Relaxed structures from a DFT study of AlCl3 adsorbed on aminated monoclinic HfO2(001), with 3.8 bridging NH2 and 3.8 bridging OH per nm²

They can include metastable forms and reference structures, such as a clean host or a free molecule. Learned potentials proposed many of the starting structures, and made any amorphous part.

A slab (AlCl3H24Hf32N8O64), relaxed in r2SCAN+rVV10 with the first 40 atoms held:
132
Lattice="10.179 0 0 0 10.3684 0 0 0 33" pbc="T T F"
H 4.284 1.05 5.001
H 9.373 1.047 5
H 4.287 6.232 5
H 9.374 6.232 5.001
H 3.098 2.048 5.49
H 8.188 2.046 5.488
H 3.101 7.231 5.486
H 8.187 7.23 5.488
N 3.767 1.36 5.815
N 8.857 1.359 5.814
N 3.769 6.543 5.813
N 8.856 6.543 5.814
O 4.429 3.962 6.258
O 9.518 3.962 6.258
O 4.428 9.146 6.258
O 9.518 9.146 6.258
H 0.518 0.019 6.366
H 5.608 0.019 6.365
H 0.519 5.203 6.365
H 5.607 5.203 6.369
O 1.145 0.739 6.639
O 6.234 0.739 6.64
O 1.146 5.925 6.638
O 6.234 5.923 6.642
Hf 2.993 4.974 7.156
Hf 8.082 4.974 7.157
Hf 2.992 10.159 7.157
Hf 8.082 10.158 7.157
Hf 5.071 2.413 7.383
Hf 10.161 2.412 7.382
Hf 5.071 7.597 7.383
Hf 10.16 7.596 7.383
O 1.775 3.385 7.637
O 6.864 3.384 7.637
O 1.775 8.568 7.637
O 6.864 8.569 7.637
O 3.574 1.24 8.471
O 8.664 1.239 8.471
O 3.574 6.424 8.47
O 8.663 6.423 8.471
O 4.038 3.9 8.775
O 9.132 3.898 8.772
O 4.039 9.081 8.768
O 9.128 9.079 8.771
O 0.781 1.692 9.327
O 5.871 1.695 9.331
O 0.784 6.874 9.33
O 5.865 6.88 9.336
Hf 2.461 2.78 9.656
Hf 7.554 2.779 9.655
Hf 2.469 7.957 9.657
Hf 7.553 7.958 9.654
Hf 4.7 0.219 10.103
Hf 9.783 0.222 10.104
Hf 4.696 5.407 10.117
Hf 9.795 5.403 10.112
O 1.329 4.309 10.374
O 6.413 4.313 10.355
O 1.319 9.48 10.358
O 6.414 9.487 10.362
O 3.129 1.331 11.033
O 8.215 1.332 11.044
O 8.221 6.517 11.047
O 3.116 6.516 11.081
O 3.625 3.843 11.329
O 8.718 3.839 11.322
O 3.627 9.011 11.315
O 8.711 9.021 11.327
O 0.341 0.862 11.998
O 5.419 0.853 12.015
O 5.419 6.04 12.028
O 0.341 6.05 12.028
Hf 2.065 10.142 12.239
Hf 7.15 4.947 12.262
Hf 2.064 4.955 12.29
Hf 7.139 10.126 12.268
Hf 4.305 2.416 12.707
Hf 9.38 2.393 12.71
Hf 4.279 7.578 12.742
Hf 9.359 7.58 12.716
O 0.925 3.436 12.995
O 6.018 3.435 12.991
O 5.972 8.636 13.025
O 0.877 8.663 13.035
O 2.724 1.29 13.579
O 7.801 1.268 13.602
O 7.789 6.456 13.607
O 2.675 6.464 13.717
O 3.172 9.139 13.85
O 8.291 3.936 13.887
O 3.231 3.979 13.908
O 8.267 9.115 13.898
O 4.97 1.835 14.738
O 10.058 1.794 14.717
O 10.038 7.007 14.749
O 4.927 7.02 14.772
Hf 1.692 2.726 14.941
Hf 1.635 7.993 14.943
Hf 6.789 2.745 14.967
Hf 6.764 7.94 15.002
Hf 3.768 0.217 15.179
Hf 8.843 0.202 15.225
Hf 8.828 5.392 15.221
Hf 3.758 5.397 15.312
O 0.505 4.395 15.598
O 5.615 4.46 15.585
O 0.539 9.644 15.684
O 5.633 9.655 15.664
H 6.218 5.166 15.947
H 6.251 -0.001 15.979
H 1.077 5.077 16.014
H 1.169 10.361 15.991
O 2.313 1.18 16.095
O 7.416 1.223 16.127
O 7.388 6.4 16.123
O 2.136 6.396 16.288
N 3.04 8.968 16.444
N 2.983 3.742 16.5
N 8.044 3.83 16.549
N 8.074 8.998 16.556
H 3.729 3.081 16.697
H 3.812 8.362 16.71
H 8.713 3.156 16.904
H 8.745 8.32 16.9
H 2.592 9.255 17.309
H 2.474 3.831 17.377
H 7.525 4.164 17.354
H 7.56 9.315 17.371
Cl 4.436 6.264 18.094
Al 2.251 6.46 18.069
Cl 1.201 4.818 18.948
Cl 1.422 8.165 19.035

A slab (AlCl3H24Hf32N8O64), relaxed in r2SCAN+rVV10 with the first 40 atoms held:
132
Lattice="10.179 0 0 0 10.3684 0 0 0 33" pbc="T T F"
H 4.284 1.05 5.001
H 9.373 1.047 5
H 4.287 6.232 5
H 9.374 6.232 5.001
H 3.098 2.048 5.49
H 8.188 2.046 5.488
H 3.101 7.231 5.486
H 8.187 7.23 5.488
N 3.767 1.36 5.815
N 8.857 1.359 5.814
N 3.769 6.543 5.813
N 8.856 6.543 5.814
O 4.429 3.962 6.258
O 9.518 3.962 6.258
O 4.428 9.146 6.258
O 9.518 9.146 6.258
H 0.518 0.019 6.366
H 5.608 0.019 6.365
H 0.519 5.203 6.365
H 5.607 5.203 6.369
O 1.145 0.739 6.639
O 6.234 0.739 6.64
O 1.146 5.925 6.638
O 6.234 5.923 6.642
Hf 2.993 4.974 7.156
Hf 8.082 4.974 7.157
Hf 2.992 10.159 7.157
Hf 8.082 10.158 7.157
Hf 5.071 2.413 7.383
Hf 10.161 2.412 7.382
Hf 5.071 7.597 7.383
Hf 10.16 7.596 7.383
O 1.775 3.385 7.637
O 6.864 3.384 7.637
O 1.775 8.568 7.637
O 6.864 8.569 7.637
O 3.574 1.24 8.471
O 8.664 1.239 8.471
O 3.574 6.424 8.47
O 8.663 6.423 8.471
O 4.038 3.895 8.772
O 9.128 3.895 8.77
O 4.04 9.082 8.775
O 9.126 9.084 8.777
O 0.777 1.694 9.334
O 5.878 1.681 9.325
O 0.781 6.878 9.331
O 5.874 6.871 9.318
Hf 2.464 2.775 9.655
Hf 7.557 2.772 9.657
Hf 2.464 7.964 9.658
Hf 7.55 7.963 9.656
Hf 4.702 0.221 10.114
Hf 9.786 0.223 10.118
Hf 4.693 5.41 10.103
Hf 9.789 5.403 10.104
O 1.324 4.302 10.364
O 6.404 4.29 10.363
O 1.322 9.495 10.36
O 6.406 9.476 10.389
O 3.13 1.334 11.047
O 3.124 6.515 11.046
O 8.222 6.517 11.031
O 8.207 1.332 11.077
O 3.623 3.841 11.331
O 8.715 3.829 11.319
O 3.626 9.025 11.33
O 8.71 9.029 11.333
O 0.331 0.858 12.028
O 5.439 0.886 12.014
O 0.329 6.039 12.017
O 5.447 6.076 11.979
Hf 7.153 4.959 12.24
Hf 2.048 4.942 12.27
Hf 2.061 10.133 12.268
Hf 7.149 10.143 12.291
Hf 4.274 2.398 12.719
Hf 9.368 2.393 12.742
Hf 4.286 7.572 12.72
Hf 9.396 7.603 12.708
O 0.883 3.449 13.024
O 5.957 3.499 13.047
O 0.926 8.625 12.998
O 5.973 8.676 13.055
O 2.708 1.271 13.61
O 2.704 6.453 13.605
O 7.814 6.478 13.574
O 7.763 1.282 13.704
O 3.175 3.928 13.901
O 8.262 3.953 13.857
O 3.198 9.119 13.906
O 8.306 9.158 13.909
O 4.965 1.807 14.743
O 4.988 6.926 14.685
O 10.056 7.028 14.744
O 10.016 1.831 14.774
Hf 6.782 7.907 14.947
Hf 1.672 2.75 14.998
Hf 6.731 2.814 14.956
Hf 1.692 7.942 14.979
Hf 3.751 0.206 15.235
Hf 3.747 5.381 15.23
Hf 8.86 5.406 15.178
Hf 8.82 0.219 15.306
O 0.509 9.651 15.592
O 5.616 4.442 15.714
O 0.548 4.476 15.65
O 5.549 9.483 15.705
H 1.162 5.187 15.974
H 6.245 5.163 16.007
H 1.111 10.357 15.95
O 2.309 1.214 16.121
O 2.335 6.422 16.133
O 7.397 6.362 16.092
O 7.29 1.267 16.28
N 8.14 3.818 16.467
N 8.095 8.915 16.505
N 2.969 3.809 16.562
N 2.928 9.033 16.581
H 5.81 9.699 16.618
H 8.901 3.201 16.738
H 8.858 8.262 16.658
H 3.639 3.133 16.913
H 3.556 8.333 16.956
H 7.692 4.12 17.326
H 2.449 4.128 17.372
H 7.647 8.995 17.413
H 2.387 9.381 17.365
Al 7.333 1.315 18.047
Cl 9.488 1.048 18.22
Cl 6.127 10.044 18.786
Cl 6.496 2.988 19.056

A slab (AlCl3H24Hf32N8O64), relaxed in r2SCAN+rVV10 with the first 40 atoms held:
132
Lattice="10.179 0 0 0 10.3684 0 0 0 33" pbc="T T F"
H 4.284 1.05 5.001
H 9.373 1.047 5
H 4.287 6.232 5
H 9.374 6.232 5.001
H 3.098 2.048 5.49
H 8.188 2.046 5.488
H 3.101 7.231 5.486
H 8.187 7.23 5.488
N 3.767 1.36 5.815
N 8.857 1.359 5.814
N 3.769 6.543 5.813
N 8.856 6.543 5.814
O 4.429 3.962 6.258
O 9.518 3.962 6.258
O 4.428 9.146 6.258
O 9.518 9.146 6.258
H 0.518 0.019 6.366
H 5.608 0.019 6.365
H 0.519 5.203 6.365
H 5.607 5.203 6.369
O 1.145 0.739 6.639
O 6.234 0.739 6.64
O 1.146 5.925 6.638
O 6.234 5.923 6.642
Hf 2.993 4.974 7.156
Hf 8.082 4.974 7.157
Hf 2.992 10.159 7.157
Hf 8.082 10.158 7.157
Hf 5.071 2.413 7.383
Hf 10.161 2.412 7.382
Hf 5.071 7.597 7.383
Hf 10.16 7.596 7.383
O 1.775 3.385 7.637
O 6.864 3.384 7.637
O 1.775 8.568 7.637
O 6.864 8.569 7.637
O 3.574 1.24 8.471
O 8.664 1.239 8.471
O 3.574 6.424 8.47
O 8.663 6.423 8.471
O 4.037 3.898 8.772
O 9.128 3.894 8.775
O 4.038 9.08 8.777
O 9.129 9.082 8.777
O 0.785 1.686 9.323
O 5.872 1.693 9.33
O 0.785 6.87 9.323
O 5.869 6.88 9.327
Hf 2.463 2.776 9.651
Hf 7.556 2.774 9.659
Hf 2.461 7.963 9.66
Hf 7.55 7.965 9.656
Hf 4.707 0.217 10.111
Hf 9.791 0.224 10.114
Hf 4.692 5.411 10.104
Hf 9.787 5.408 10.108
O 1.309 4.288 10.375
O 6.415 4.311 10.351
O 1.321 9.483 10.376
O 6.419 9.489 10.371
O 3.129 1.333 11.048
O 3.128 6.522 11.046
O 8.216 6.522 11.042
O 8.218 1.332 11.06
O 3.612 3.844 11.32
O 8.711 3.839 11.341
O 3.63 9.028 11.342
O 8.72 9.033 11.339
O 0.352 0.88 12.011
O 5.432 0.859 12.01
O 0.343 6.066 11.998
O 5.43 6.052 12.005
Hf 7.147 4.959 12.243
Hf 2.05 4.95 12.269
Hf 2.065 10.13 12.287
Hf 7.156 10.136 12.291
Hf 4.251 2.379 12.692
Hf 9.378 2.384 12.738
Hf 4.294 7.588 12.726
Hf 9.39 7.602 12.712
O 5.972 3.459 12.982
O 0.917 8.635 13.025
O 6.019 8.618 13.016
O 0.853 3.513 13.074
O 2.69 1.279 13.62
O 7.787 1.272 13.649
O 2.717 6.459 13.607
O 7.822 6.457 13.598
O 3.176 3.929 13.895
O 8.242 3.94 13.922
O 3.211 9.134 13.929
O 8.316 9.133 13.934
O 4.952 1.81 14.662
O 10.037 1.811 14.726
O 4.974 6.974 14.742
O 10.066 6.958 14.725
Hf 6.688 2.787 14.884
Hf 1.664 2.75 15.013
Hf 1.709 7.929 14.986
Hf 6.78 7.918 14.964
Hf 3.737 5.381 15.226
Hf 8.857 5.409 15.188
Hf 3.749 0.234 15.296
Hf 8.875 0.214 15.321
O 5.624 4.449 15.647
O 0.53 9.589 15.631
O 5.609 9.579 15.603
O 0.451 4.416 15.808
H 6.245 5.166 15.953
H 1.118 10.294 16.014
O 2.258 1.211 16.127
O 7.325 1.269 16.133
H 1.093 5.122 16.088
O 7.431 6.344 16.128
O 2.296 6.382 16.129
H 6.154 10.251 16.059
N 7.993 8.948 16.55
N 2.982 3.81 16.55
N 2.967 8.992 16.574
N 7.953 3.682 16.765
H 3.655 3.121 16.882
H 3.648 8.318 16.907
H 8.711 8.31 16.878
H 8.939 3.489 16.97
H 2.484 4.114 17.38
H 7.671 4.432 17.395
H 7.486 9.211 17.389
H 2.459 9.302 17.397
Al 7.419 2.038 17.8
Cl 9.493 1.028 17.879
Cl 5.191 1.44 17.921
Cl 7.488 2.877 19.774
